Relaxed structures from a DFT study of these cases:
- a 2-atom W cluster on monolayer h-BN
- a single W adatom on monolayer h-BN
- a 3-atom W cluster on monolayer h-BN
- a 4-atom W cluster on monolayer h-BN
- a 5-atom W cluster on monolayer h-BN
- a 6-atom W cluster on monolayer h-BN

They can include metastable forms and reference structures, such as a clean host or a free molecule. Learned potentials proposed many of the starting structures, and made any amorphous part.

A slab (B25N25W, net moment 6 μB), relaxed in r2SCAN+rVV10:
51
Lattice="12.4975 0 0 6.2488 10.8232 0 0 0 18.5" pbc="T T F"
B 5 0 2.003
B 7.498 0 2.003
N 1.251 0.719 1.995
N 3.75 0.721 2.001
N 6.249 0.722 2.003
N 8.748 0.721 2.001
N 11.247 0.719 1.995
B 1.257 2.16 2.009
B 3.752 2.164 1.999
B 6.249 2.164 2.001
B 8.746 2.164 1.999
B 11.241 2.16 2.009
N 2.502 2.887 1.995
N 5 2.886 2
N 7.498 2.887 2
N 9.995 2.887 1.994
N 12.498 2.886 2.002
B 2.502 4.33 1.996
B 5 4.329 2
B 7.498 4.33 2
B 9.996 4.33 1.996
B 12.498 4.337 2.01
N 3.75 5.051 1.998
N 6.249 5.051 2.001
N 8.748 5.051 1.997
N 11.246 5.053 1.994
N 13.749 5.053 1.994
B 3.75 6.494 2
B 6.249 6.494 2.001
B 8.748 6.494 2
B 11.247 6.496 1.999
B 13.748 6.496 1.999
N 4.999 7.216 2.001
N 7.498 7.216 2.001
N 9.997 7.216 2
N 12.497 7.216 2
N 14.998 7.216 2
B 4.999 8.658 2
B 7.499 8.658 2
B 9.998 8.659 2.002
B 12.498 8.659 2.003
B 14.997 8.659 2.002
N 6.249 9.379 1.998
N 8.749 9.379 2
N 11.248 9.38 2.003
N 13.747 9.38 2.003
N 16.246 9.379 2
B 6.249 10.821 1.996
B 8.75 10.821 1.999
B 16.245 10.821 1.999
W 12.496 2.897 4.71

A slab (B25N25W, net moment 6 μB), relaxed in r2SCAN+rVV10:
51
Lattice="12.4975 0 0 6.2488 10.8232 0 0 0 18.5" pbc="T T F"
B 0 0 1.993
B 2.499 0.001 1.994
B 4.998 0.003 1.999
B 7.499 0.002 2.001
B 9.998 0 1.996
N 1.25 0.722 1.993
N 3.749 0.722 1.996
N 6.249 0.722 2.002
N 8.749 0.722 1.997
N 11.248 0.722 1.993
B 1.25 2.164 1.995
B 3.749 2.165 1.999
B 6.249 2.165 2.003
B 8.748 2.165 1.999
B 11.247 2.164 1.995
N 2.5 2.886 1.998
N 4.999 2.886 2.003
N 7.498 2.886 2.003
N 9.998 2.886 1.996
N 12.498 2.886 1.994
B 2.501 4.328 2.001
B 5 4.329 2.004
B 7.498 4.329 2.005
B 9.997 4.327 2
B 12.498 4.327 1.997
N 11.247 5.048 1.997
N 13.748 5.049 1.999
N 3.75 5.051 2.002
N 6.249 5.051 2.004
N 8.748 5.051 2.004
B 3.752 6.493 1.999
B 6.249 6.494 2.001
B 8.746 6.493 2.002
B 11.243 6.49 2.025
B 13.754 6.49 2.011
N 4.999 7.215 1.997
N 7.498 7.216 1.999
N 9.995 7.216 2
N 12.499 7.215 2.026
N 14.999 7.215 1.996
B 4.999 8.658 1.995
B 7.498 8.659 1.995
B 9.995 8.661 1.998
B 12.498 8.665 2.021
B 14.999 8.659 1.998
N 6.248 9.38 1.993
N 8.747 9.381 1.991
N 11.246 9.382 1.998
N 13.749 9.382 2.001
N 16.247 9.38 1.995
W 12.022 7.425 4.805

A slab (B25N25W, net moment 6 μB), relaxed in PBEsol:
51
Lattice="12.5185 0 0 6.2592 10.8413 0 0 0 18.5311" pbc="T T F"
B 5.008 0 2
B 7.511 0 2
N 1.253 0.717 2.013
N 3.756 0.722 2.004
N 6.259 0.723 1.998
N 8.762 0.722 2.004
N 11.265 0.717 2.014
B 1.263 2.162 2.046
B 3.759 2.168 2.005
B 6.259 2.168 1.996
B 8.759 2.168 2.005
B 11.256 2.162 2.046
N 2.509 2.893 2.013
N 5.009 2.891 1.996
N 7.51 2.891 1.995
N 10.009 2.893 2.013
N 12.518 2.891 2.026
B 2.508 4.339 2.008
B 5.009 4.337 1.993
B 7.51 4.337 1.993
B 10.011 4.339 2.008
B 12.518 4.349 2.046
N 3.757 5.06 1.994
N 6.259 5.059 1.99
N 8.761 5.06 1.994
N 11.263 5.064 2.014
N 13.774 5.063 2.014
B 3.756 6.506 1.993
B 6.259 6.505 1.99
B 8.763 6.506 1.993
B 11.265 6.509 2.005
B 13.772 6.508 2.005
N 5.008 7.227 1.99
N 7.511 7.227 1.99
N 10.014 7.229 1.996
N 12.519 7.229 2.004
N 15.023 7.229 1.996
B 5.007 8.672 1.993
B 7.511 8.672 1.993
B 10.015 8.674 1.996
B 12.518 8.674 2
B 15.022 8.673 1.996
N 6.259 9.394 1.994
N 8.763 9.395 1.996
N 11.267 9.396 1.998
N 13.77 9.396 1.998
N 16.274 9.394 1.996
B 6.259 10.837 2.008
B 8.765 10.838 2.005
B 16.272 10.838 2.005
W 12.517 2.897 4.523

A slab (B25N25W, net moment 6 μB), relaxed in rev-vdW-DF2:
51
Lattice="12.5465 0 0 6.2732 10.8656 0 0 0 18.5725" pbc="T T F"
B 5.019 0 2.011
B 7.527 0 2.011
N 1.256 0.722 2.003
N 3.765 0.724 2.008
N 6.273 0.725 2.01
N 8.782 0.724 2.009
N 11.291 0.722 2.003
B 1.262 2.169 2.017
B 3.766 2.172 2.007
B 6.273 2.173 2.009
B 8.78 2.173 2.007
B 11.285 2.169 2.017
N 2.512 2.898 2.002
N 5.019 2.898 2.007
N 7.527 2.898 2.007
N 10.034 2.898 2.002
N 12.547 2.897 2.009
B 2.512 4.347 2.004
B 5.019 4.346 2.008
B 7.527 4.346 2.008
B 10.035 4.347 2.004
B 12.546 4.354 2.017
N 3.765 5.071 2.005
N 6.273 5.071 2.008
N 8.782 5.071 2.005
N 11.29 5.072 2.002
N 13.803 5.073 2.002
B 3.765 6.52 2.008
B 6.273 6.519 2.009
B 8.782 6.52 2.008
B 11.291 6.522 2.006
B 13.802 6.522 2.006
N 5.019 7.244 2.009
N 7.528 7.244 2.009
N 10.036 7.244 2.007
N 12.546 7.244 2.008
N 15.057 7.244 2.007
B 5.018 8.692 2.008
B 7.528 8.692 2.008
B 10.037 8.693 2.009
B 12.546 8.693 2.011
B 15.056 8.693 2.009
N 6.273 9.416 2.006
N 8.783 9.416 2.008
N 11.292 9.417 2.01
N 13.801 9.417 2.011
N 16.31 9.416 2.008
B 6.273 10.863 2.004
B 8.784 10.864 2.007
B 16.309 10.864 2.007
W 12.545 2.908 4.728

A slab (B25N25W2), relaxed in r2SCAN+rVV10:
52
Lattice="12.4975 0 0 6.2488 10.8232 0 0 0 18.5" pbc="T T F"
B 7.498 -0.001 2.002
N 3.754 0.722 2.013
N 6.25 0.722 1.998
N 8.747 0.722 2.005
N 11.244 0.723 2.035
B 3.755 2.163 2.011
B 6.25 2.164 1.998
B 8.746 2.164 2.001
B 11.243 2.166 2.015
B 13.748 2.18 2.042
N 2.502 2.889 2.013
N 5 2.887 1.996
N 7.499 2.886 1.994
N 9.997 2.887 1.999
N 12.495 2.889 2.006
B 2.501 4.334 1.997
B 5 4.33 1.989
B 7.498 4.329 1.987
B 9.997 4.33 1.989
B 12.496 4.335 1.994
N 3.75 5.051 1.988
N 6.249 5.051 1.982
N 8.748 5.051 1.983
N 11.247 5.052 1.986
N 13.747 5.052 1.994
B 3.749 6.494 1.985
B 6.248 6.494 1.977
B 8.748 6.494 1.978
B 11.247 6.495 1.985
B 13.748 6.496 1.992
N 4.998 7.215 1.976
N 7.498 7.214 1.973
N 9.998 7.215 1.977
N 12.498 7.215 1.99
N 14.997 7.216 1.99
B 4.998 8.657 1.982
B 7.499 8.656 1.983
B 9.999 8.657 1.982
B 12.498 8.659 1.997
B 14.996 8.659 1.998
N 6.247 9.376 1.973
N 8.75 9.376 1.974
N 11.249 9.379 1.997
N 13.747 9.38 2.001
N 16.246 9.38 2.001
B 11.251 10.822 2.003
B 16.242 10.821 2.015
N 1.25 0.723 2.113
B 8.764 10.811 2.075
B 18.733 10.81 2.065
W 1.176 0.865 4.53
W 8.091 9.964 5.553

A slab (B25N25W2), relaxed in r2SCAN+rVV10:
52
Lattice="12.4975 0 0 6.2488 10.8232 0 0 0 18.5" pbc="T T F"
B 0 0 1.987
B 2.499 0 1.984
B 4.997 0.004 1.99
B 7.499 0.006 1.999
B 9.999 0.002 1.994
N 1.25 0.721 1.98
N 3.748 0.723 1.981
N 6.249 0.723 1.993
N 8.749 0.723 1.992
N 11.248 0.721 1.986
B 1.25 2.164 1.976
B 3.749 2.165 1.981
B 6.249 2.167 1.992
B 8.749 2.166 1.99
B 11.248 2.165 1.982
N 2.5 2.885 1.973
N 4.999 2.886 1.988
N 7.498 2.886 1.994
N 9.998 2.885 1.983
N 12.497 2.885 1.975
B 2.501 4.326 1.98
B 5 4.329 1.996
B 7.499 4.33 1.999
B 9.997 4.328 1.991
B 12.496 4.326 1.985
N 11.246 5.046 1.986
N 13.749 5.045 1.974
N 3.75 5.051 1.997
N 6.249 5.051 2
N 8.748 5.051 2.001
B 3.755 6.492 2.013
B 6.25 6.493 2
B 8.746 6.494 2.002
N 5 7.216 2.005
N 7.497 7.215 1.995
N 9.994 7.216 2.007
N 15.001 7.217 2.034
B 5.001 8.659 2.002
B 7.498 8.657 1.994
B 9.993 8.657 2.004
B 12.495 8.675 2.042
B 15.002 8.661 2.018
N 6.249 9.38 1.993
N 8.747 9.38 1.989
N 11.244 9.383 2
N 13.75 9.384 2.015
N 16.248 9.381 2.003
B 11.232 6.484 2.087
B 13.76 6.481 2.055
N 12.5 7.218 2.108
W 12.695 7.311 4.509
W 11.417 5.96 5.525

A slab (B25N25W2), relaxed in r2SCAN+rVV10:
52
Lattice="12.4975 0 0 6.2488 10.8232 0 0 0 18.5" pbc="T T F"
B 7.499 0 1.996
B 9.998 0 1.999
N 1.248 0.717 1.981
N 3.751 0.716 1.97
N 6.249 0.722 1.998
N 8.748 0.721 2.001
N 11.247 0.721 2.001
B 6.254 2.163 2.015
B 8.75 2.164 2.002
B 11.246 2.164 2.003
N 5.003 2.888 2.037
N 7.5 2.886 2.006
N 9.997 2.886 1.996
N 12.493 2.887 2.01
B 5.005 4.332 2.018
B 7.501 4.329 2.003
B 9.998 4.329 1.996
B 12.492 4.328 2.007
B 14.995 4.346 2.042
N 3.752 5.054 2.013
N 6.25 5.051 2.002
N 8.748 5.051 1.994
N 11.247 5.051 1.992
N 13.744 5.054 2.005
B 6.25 6.495 1.993
B 8.749 6.494 1.987
B 11.247 6.494 1.986
B 13.745 6.498 1.993
B 16.248 6.5 1.997
N 5 7.217 1.99
N 7.499 7.215 1.985
N 9.998 7.215 1.98
N 12.497 7.217 1.983
N 14.997 7.216 1.993
B 4.999 8.66 1.988
B 7.499 8.658 1.979
B 9.998 8.658 1.975
B 12.497 8.659 1.982
B 14.997 8.66 1.992
N 6.249 9.379 1.98
N 8.748 9.379 1.973
N 11.248 9.379 1.972
N 13.748 9.38 1.988
N 16.247 9.38 1.992
B 6.248 10.822 1.988
B 8.747 10.821 1.982
B 11.249 10.821 1.979
B 3.761 2.151 2.059
B 13.731 2.154 2.084
N 2.501 2.888 2.111
W 2.671 2.984 4.514
W 1.565 1.486 5.524

A slab (B25N25W2), relaxed in r2SCAN+rVV10:
52
Lattice="12.4975 0 0 6.2488 10.8232 0 0 0 18.5" pbc="T T F"
B -0.001 -0.001 1.983
B 2.499 -0.001 1.98
B 4.998 0.002 1.99
B 7.498 0.002 1.993
B 9.998 0 1.991
N 1.25 0.72 1.979
N 3.749 0.722 1.984
N 6.248 0.721 1.992
N 8.748 0.72 1.99
N 11.247 0.721 1.987
B 1.251 2.161 1.989
B 3.751 2.164 1.989
B 6.249 2.164 1.992
B 8.747 2.163 1.997
B 11.245 2.162 2.002
N 2.5 2.885 1.994
N 4.999 2.886 1.989
N 7.498 2.886 1.995
N 9.996 2.882 2.006
N 12.498 2.881 1.997
B 2.506 4.327 2.005
B 5.001 4.328 1.988
B 7.497 4.329 1.993
N 3.751 5.051 1.994
N 6.248 5.051 1.983
N 8.744 5.052 2
N 13.752 5.051 2.026
B 3.752 6.494 1.996
B 6.249 6.494 1.985
B 8.745 6.494 1.996
B 13.753 6.496 2.019
N 4.999 7.215 1.988
N 7.498 7.215 1.982
N 9.995 7.22 1.992
N 12.502 7.219 2.026
N 14.999 7.216 2.003
B 4.999 8.659 1.988
B 7.497 8.658 1.98
B 9.996 8.662 1.987
B 12.499 8.665 2.006
B 14.998 8.661 1.998
N 6.248 9.38 1.981
N 8.747 9.38 1.977
N 11.248 9.381 1.994
N 13.748 9.381 1.998
N 16.247 9.38 1.991
B 9.982 4.321 2.098
B 12.51 4.317 2.051
N 11.251 5.053 2.108
B 11.244 6.511 2.051
W 11.443 5.169 4.504
W 9.817 4.258 5.513

A slab (B25N25W2), relaxed in r2SCAN+rVV10:
52
Lattice="12.4975 0 0 6.2488 10.8232 0 0 0 18.5" pbc="T T F"
B -0.001 -0.001 1.984
B 2.494 -0.001 1.997
B 10.001 0 1.985
N 1.249 0.722 1.985
N 3.745 0.723 2.014
N 8.754 0.722 1.978
N 11.249 0.721 1.976
B 1.249 2.166 1.986
B 3.748 2.17 2.009
B 8.751 2.167 1.984
B 11.248 2.164 1.976
N 2.499 2.887 1.991
N 4.996 2.89 2.01
N 7.502 2.89 1.973
N 10 2.887 1.973
N 12.498 2.887 1.979
B 2.499 4.331 1.994
B 4.998 4.332 2
B 7.499 4.33 1.981
B 9.998 4.33 1.976
B 12.498 4.329 1.985
N 3.748 5.052 1.995
N 6.248 5.051 1.996
N 8.749 5.052 1.975
N 11.248 5.051 1.982
N 13.747 5.051 1.992
B 3.75 6.494 2
B 6.248 6.493 1.996
B 8.747 6.493 1.984
B 11.247 6.492 1.99
B 13.749 6.493 2.001
N 4.999 7.215 2
N 7.498 7.215 1.989
N 9.997 7.214 1.987
N 12.497 7.214 2.001
N 14.997 7.215 2.006
B 4.999 8.658 1.998
B 7.497 8.657 1.992
B 9.994 8.654 1.997
B 12.499 8.653 2.018
B 15.001 8.656 2.016
N 6.249 9.38 1.989
N 8.748 9.38 1.994
N 11.247 9.376 2.013
N 13.748 9.377 2.036
N 16.248 9.379 2.003
B 11.233 10.815 2.047
N 6.247 0.72 2.115
B 6.251 2.184 2.083
B 13.766 10.819 2.069
W 6.151 0.616 4.518
W 7.263 2.112 5.517

A slab (B25N25W2), relaxed in r2SCAN+rVV10:
52
Lattice="12.4975 0 0 6.2488 10.8232 0 0 0 18.5" pbc="T T F"
B 0 0 1.985
B 2.499 0.002 2.002
B 4.998 0.006 2.016
B 7.5 0.003 1.981
B 9.999 0 1.974
N 1.25 0.721 1.993
N 3.749 0.723 2.006
N 6.249 0.722 2.001
N 8.749 0.723 1.974
N 11.249 0.721 1.979
B 1.25 2.164 1.994
B 3.749 2.166 2.001
B 6.248 2.165 1.999
B 8.748 2.164 1.984
B 11.248 2.163 1.986
N 2.5 2.885 1.995
N 4.999 2.886 2.001
N 7.498 2.886 1.991
N 9.998 2.885 1.986
N 12.498 2.885 1.991
B 2.501 4.328 2
B 4.998 4.329 1.998
B 7.497 4.328 1.994
B 9.995 4.325 1.997
B 12.501 4.325 2.007
N 11.247 5.047 2.01
N 13.748 5.046 2.007
N 3.75 5.05 1.998
N 6.248 5.051 1.993
N 8.747 5.05 1.996
B 3.751 6.494 1.983
B 6.247 6.493 1.986
B 8.743 6.492 1.999
B 11.235 6.484 2.045
N 5 7.216 1.976
N 7.497 7.215 1.99
N 9.994 7.216 2.015
N 15.002 7.217 1.977
B 4.999 8.659 1.976
B 7.497 8.658 1.992
B 9.994 8.662 2.019
B 15 8.659 1.979
N 6.249 9.38 1.982
N 8.747 9.381 2.002
N 11.244 9.383 2.038
N 13.751 9.385 1.971
N 16.248 9.381 1.969
B 13.765 6.485 2.087
N 12.496 7.216 2.112
B 12.503 8.677 2.06
W 12.352 7.293 4.513
W 14.224 7.124 5.488

A slab (B25N25W2), relaxed in PBEsol:
52
Lattice="12.5185 0 0 6.2592 10.8413 0 0 0 18.5311" pbc="T T F"
B 2.503 0 1.947
N 3.758 5.06 1.946
B 3.757 6.505 1.936
N 5.006 7.228 1.931
N 15.022 7.228 1.939
B 5.007 8.673 1.927
B 7.51 8.674 1.945
B 15.023 8.674 1.937
N 6.258 9.395 1.926
N 13.772 9.398 1.947
N 16.273 9.394 1.932
B 6.259 10.84 1.946
B 5.007 0.002 1.963
B 7.512 0.001 1.967
N 1.252 0.72 1.951
N 3.755 0.723 1.955
N 6.26 0.723 1.979
N 8.763 0.72 1.989
N 11.266 0.718 1.976
B 1.253 2.164 1.982
B 3.757 2.167 1.962
B 6.26 2.168 2.008
N 2.506 2.89 1.968
N 5.008 2.891 1.978
N 12.522 2.882 2.042
B 2.511 4.334 1.97
B 5.009 4.336 1.965
N 6.257 5.061 1.986
N 13.779 5.059 2.005
B 6.258 6.506 1.962
B 13.775 6.507 1.979
N 7.507 7.229 1.973
N 10.009 7.235 2.041
N 12.523 7.235 2.005
B 10.012 8.676 1.982
B 12.52 8.68 1.971
N 8.761 9.397 1.95
N 11.267 9.398 1.968
B 16.274 10.839 1.965
B 8.764 2.163 2.077
B 11.263 2.16 2.064
N 7.509 2.89 2.079
B 7.507 4.34 2.075
B 12.534 4.325 2.087
B 8.755 6.506 2.061
B 11.265 6.523 2.085
N 10.015 2.87 2.173
N 8.745 5.071 2.169
N 11.284 5.069 2.159
B 10.001 4.329 2.445
W 11.377 5.128 4.424
W 9.641 4.121 4.833

A slab (B25N25W2), relaxed in rev-vdW-DF2:
52
Lattice="12.5465 0 0 6.2732 10.8656 0 0 0 18.5725" pbc="T T F"
B 0.001 -0.001 1.984
B 2.51 0 1.989
B 5.019 0.002 2.003
B 7.528 0.002 1.997
B 10.037 -0.001 1.988
N 1.256 0.723 1.984
N 3.765 0.724 1.997
N 6.274 0.725 2.002
N 8.783 0.723 1.99
N 11.292 0.723 1.984
B 1.257 2.17 1.993
B 3.766 2.173 2.001
B 6.275 2.174 2.002
B 8.782 2.172 1.998
B 11.289 2.169 2.002
N 2.511 2.897 2.002
N 5.019 2.897 2.001
N 7.528 2.898 2.002
N 10.037 2.893 2.008
N 12.548 2.891 2.001
B 2.515 4.344 2.009
B 5.02 4.346 1.996
B 7.526 4.346 2
N 3.765 5.071 1.999
N 6.272 5.072 1.991
N 8.778 5.072 2.011
N 13.806 5.071 2.03
B 3.765 6.519 1.997
B 6.273 6.52 1.99
B 8.778 6.519 2.005
B 13.805 6.521 2.02
N 5.018 7.244 1.991
N 7.527 7.244 1.989
N 10.032 7.248 2.006
N 12.549 7.247 2.034
N 15.056 7.244 2.003
B 5.019 8.693 1.989
B 7.528 8.693 1.987
B 10.036 8.696 1.997
B 12.547 8.698 2.012
B 15.056 8.694 1.998
N 6.273 9.416 1.985
N 8.782 9.418 1.986
N 11.292 9.418 2.006
N 13.802 9.418 2.001
N 16.31 9.416 1.991
B 10.018 4.335 2.128
B 12.559 4.333 2.077
B 11.287 6.537 2.08
N 11.294 5.071 2.155
W 11.515 5.191 4.516
W 9.927 4.291 5.474

A slab (B25N25W3, net moment 2 μB), relaxed in r2SCAN+rVV10:
53
Lattice="12.4975 0 0 6.2488 10.8232 0 0 0 18.5" pbc="T T F"
B 5.003 0 1.937
B 7.493 0 1.926
N 6.248 0.722 1.905
B 6.248 2.167 1.889
N 5.002 2.888 1.889
N 7.495 2.888 1.891
B 5.001 4.331 1.877
B 7.497 4.331 1.882
N 3.752 5.053 1.889
N 6.249 5.051 1.858
N 8.746 5.053 1.9
B 3.751 6.492 1.888
B 6.249 6.491 1.882
B 8.747 6.493 1.902
B 11.246 6.499 1.945
B 13.749 6.497 1.937
N 4.999 7.212 1.89
N 7.499 7.212 1.9
N 9.998 7.215 1.921
N 12.498 7.216 1.926
N 14.997 7.214 1.904
B 10.001 8.655 1.945
B 12.498 8.659 1.915
B 14.994 8.654 1.926
N 11.248 9.38 1.926
N 13.747 9.38 1.914
N 3.755 0.723 2.003
N 8.741 0.723 1.982
B 3.755 2.176 1.992
B 8.742 2.175 1.987
B 2.512 4.328 1.991
B 9.986 4.329 2
N 11.243 5.056 2.007
N 13.752 5.055 2.002
B 5.005 8.648 1.986
B 7.493 8.648 2
N 8.751 9.374 2.008
N 16.244 9.373 1.981
B 16.224 10.81 2.03
N 2.522 2.899 2.089
N 9.977 2.898 2.091
B 12.498 4.357 2.068
N 6.249 9.356 2.09
B 8.772 10.809 2.069
N 11.219 0.705 2.239
N 1.277 0.706 2.292
N 12.498 2.918 2.291
B 1.293 2.19 2.436
B 11.209 2.18 2.401
B 6.243 10.782 2.401
W 1.123 0.77 4.527
W 11.305 0.755 4.514
W 12.476 2.753 4.526

A slab (B25N25W3), relaxed in r2SCAN+rVV10:
53
Lattice="12.4975 0 0 6.2488 10.8232 0 0 0 18.5" pbc="T T F"
N 6.258 5.056 1.918
B 9.998 0 2.043
N 1.25 0.72 1.978
N 3.75 0.708 1.95
N 6.249 0.722 2.037
N 8.749 0.722 2.046
N 11.248 0.722 2.023
B 3.741 2.141 2.014
B 6.261 2.158 2.049
B 8.751 2.164 2.025
B 11.246 2.164 2.004
B 13.736 2.158 1.984
N 2.499 2.886 1.961
N 4.998 2.892 2.047
N 7.5 2.887 2.013
N 9.998 2.886 2.002
N 12.496 2.887 1.979
B 5.022 4.343 1.965
B 7.506 4.33 1.968
B 9.999 4.329 1.984
B 12.492 4.332 1.969
B 14.972 4.334 2.019
N 8.75 5.051 1.968
N 11.245 5.052 1.973
N 13.736 5.058 1.951
B 6.253 6.5 1.969
B 8.749 6.495 1.968
B 11.247 6.495 1.98
B 13.742 6.497 2
N 5 7.216 2.015
N 7.499 7.217 1.969
N 9.998 7.215 1.972
N 12.496 7.217 1.995
N 14.997 7.215 2.039
B 7.498 8.659 1.985
B 9.998 8.658 1.98
B 12.498 8.659 2.013
B 14.997 8.66 2.046
B 17.497 8.661 2.026
N 6.248 9.38 2.003
N 8.747 9.378 1.973
N 11.249 9.378 1.994
N 13.748 9.38 2.035
N 16.247 9.381 2.047
B 6.247 10.822 2.005
B 8.748 10.817 1.969
B 11.248 10.818 1.999
B 13.749 10.822 2.044
N 3.754 5.047 2.051
B 16.248 6.508 2.052
W 3.768 3.624 4.133
W 2.077 2.692 5.494
W 3.814 3.69 6.448

A slab (B25N25W3, net moment 2 μB), relaxed in r2SCAN+rVV10:
53
Lattice="12.4975 0 0 6.2488 10.8232 0 0 0 18.5" pbc="T T F"
B 7.501 0.001 1.886
B 9.995 0.002 1.899
N 6.253 0.723 1.889
N 8.748 0.721 1.868
N 11.244 0.724 1.914
B 3.752 2.169 1.922
B 6.251 2.163 1.884
B 8.749 2.162 1.884
B 11.246 2.164 1.906
B 13.745 2.17 1.936
N 2.5 2.887 1.912
N 4.999 2.886 1.897
N 7.499 2.882 1.887
N 9.999 2.882 1.902
N 12.497 2.887 1.92
B 2.499 4.329 1.91
B 4.996 4.325 1.92
B 12.5 4.327 1.949
N 3.749 5.051 1.91
N 13.748 5.051 1.93
B 13.75 6.493 1.95
B 16.241 6.493 1.934
N 14.996 7.215 1.92
B 14.997 8.66 1.906
N 13.752 9.382 1.904
N 16.243 9.382 1.914
B 2.501 0.027 2.027
B 5.013 -0.001 1.984
B 12.484 0.001 2.017
N 1.245 0.727 1.995
N 3.755 0.727 1.977
B 7.506 4.318 1.979
B 9.993 4.319 2
N 6.247 5.043 1.971
N 11.25 5.045 2.016
B 6.226 6.48 2.016
N 4.992 7.217 1.99
N 12.504 7.216 2.018
B 12.504 8.668 2.003
B 17.489 8.671 2.015
N 8.75 5.023 2.085
B 11.269 6.482 2.084
N 6.223 9.395 2.142
N 11.272 9.393 2.089
N 7.473 7.197 2.211
N 8.752 9.412 2.224
N 10.023 7.201 2.293
B 8.741 6.451 2.394
B 7.471 8.673 2.421
B 10.033 8.686 2.398
W 7.485 7.228 4.434
W 8.721 9.358 4.448
W 9.77 7.338 4.539

A slab (B25N25W3, net moment 2 μB), relaxed in r2SCAN+rVV10:
53
Lattice="12.4975 0 0 6.2488 10.8232 0 0 0 18.5" pbc="T T F"
B 2.499 0.002 1.888
N 1.253 0.723 1.888
N 3.746 0.724 1.889
B 1.252 2.166 1.875
B 3.747 2.166 1.881
N 2.5 2.886 1.854
N 4.997 2.889 1.901
N 12.501 2.888 1.886
B 2.5 4.327 1.88
B 4.998 4.329 1.903
B 7.497 4.334 1.948
B 10 4.333 1.938
B 12.499 4.328 1.885
N 3.75 5.048 1.9
N 11.247 5.05 1.903
N 13.747 5.047 1.886
N 6.249 5.051 1.922
N 8.748 5.051 1.928
B 6.252 6.49 1.948
B 8.748 6.494 1.915
B 11.245 6.489 1.923
N 7.499 7.215 1.929
N 9.997 7.215 1.912
B 7.502 8.658 1.94
B 9.992 8.658 1.925
N 8.747 9.38 1.905
B 4.993 0.011 1.986
B 12.503 0.012 1.994
B 6.237 2.165 2.003
B 11.261 2.164 1.992
N 7.495 2.891 2.012
N 10.002 2.89 2.004
B 3.744 6.483 2.002
B 13.753 6.483 1.983
N 5.002 7.21 2.013
N 12.495 7.208 1.977
B 12.474 8.645 2.025
N 6.255 9.382 2.006
N 11.24 9.382 1.979
N 6.227 0.734 2.093
N 11.271 0.735 2.092
B 8.749 2.192 2.072
N 14.997 7.19 2.09
B 5.023 8.645 2.073
N 13.719 9.363 2.23
N 8.748 0.752 2.29
N 16.273 9.364 2.293
B 7.46 0.015 2.402
B 10.041 0.025 2.438
B 14.991 8.617 2.4
W 8.72 0.585 4.522
W 13.795 9.407 4.5
W 16.112 9.427 4.524

A slab (B25N25W3, net moment 2 μB), relaxed in r2SCAN+rVV10:
53
Lattice="12.4975 0 0 6.2488 10.8232 0 0 0 18.5" pbc="T T F"
N 9.996 2.886 1.94
N 12.492 2.891 1.946
B 9.997 4.327 1.93
N 8.747 5.048 1.936
N 11.248 5.049 1.928
B 8.746 6.487 1.941
B 11.251 6.487 1.934
N 9.999 7.201 1.888
B 5.012 0.015 2.022
B 7.503 0.001 2.001
B 9.997 0 2.001
B 12.489 0.004 2.019
N 1.228 0.737 2
N 3.762 0.728 2.038
N 6.257 0.725 1.974
N 8.748 0.721 1.984
N 11.242 0.723 1.979
B 3.755 2.175 2.023
B 6.252 2.168 1.98
B 8.748 2.164 1.962
B 11.244 2.164 1.953
B 13.739 2.17 1.974
N 2.499 2.887 2.011
N 5.002 2.89 1.995
N 7.499 2.887 1.964
B 2.5 4.331 2.007
B 5 4.332 2.004
B 7.498 4.329 1.966
B 12.497 4.331 1.953
N 3.75 5.052 2.021
N 6.249 5.051 1.992
N 13.747 5.051 1.985
B 3.75 6.494 2.037
B 6.248 6.492 2.016
B 13.75 6.493 2.006
N 5 7.215 2.045
N 7.5 7.212 2.002
N 12.498 7.215 1.992
N 14.997 7.215 2.036
B 10.002 8.629 1.971
B 5 8.659 2.046
B 12.508 8.652 2.041
B 15 8.658 2.036
N 13.748 9.379 2.032
N 16.247 9.38 2.031
B 7.488 8.647 2.075
N 6.251 9.38 2.052
N 8.76 9.37 2.073
N 11.245 9.38 2.062
B 2.481 0.022 2.195
W 9.643 9.919 4.158
W 1.946 0.744 5.047
W 8.04 9.513 5.82

A slab (B25N25W3), relaxed in r2SCAN+rVV10:
53
Lattice="12.4975 0 0 6.2488 10.8232 0 0 0 18.5" pbc="T T F"
N 1.254 0.723 1.946
N 3.748 0.722 1.941
N 6.243 0.724 1.942
B 3.748 2.166 1.946
N 2.501 2.887 1.946
B 0.005 0.003 1.978
B 2.499 0 1.953
B 4.992 -0.001 1.952
N 11.263 0.728 2.003
B 1.25 2.167 1.95
B 6.246 2.172 1.973
B 11.253 2.168 2.01
N 4.998 2.887 1.958
N 7.494 2.889 2.012
N 9.998 2.887 2.021
N 12.5 2.889 1.961
B 2.5 4.33 1.967
B 4.999 4.331 1.976
B 7.498 4.333 2.009
B 9.998 4.329 2.014
B 12.498 4.33 1.98
N 3.749 5.051 1.975
N 6.248 5.051 1.99
N 8.748 5.051 2.021
N 11.248 5.051 1.997
N 13.747 5.051 1.977
B 3.751 6.492 1.994
B 6.25 6.493 1.999
B 8.748 6.493 2.012
B 11.246 6.492 2.005
B 13.747 6.491 1.997
N 5 7.212 1.998
N 7.499 7.215 2.006
N 9.998 7.216 2.006
N 12.497 7.215 2.008
N 14.996 7.212 2
B 15.005 8.649 2.037
B 5.003 8.652 2.023
B 7.499 8.658 1.998
B 9.996 8.657 1.988
B 12.49 8.653 2.015
N 6.25 9.38 2.011
N 8.749 9.38 1.976
N 11.247 9.38 1.979
N 13.746 9.381 2.046
B 13.725 10.821 1.992
N 8.735 0.718 2.141
B 8.746 2.185 2.099
N 16.249 9.368 2.058
B 16.273 10.817 2.213
W 8.726 0.167 4.381
W 10.902 0.344 5.133
W 9.452 1.948 5.658
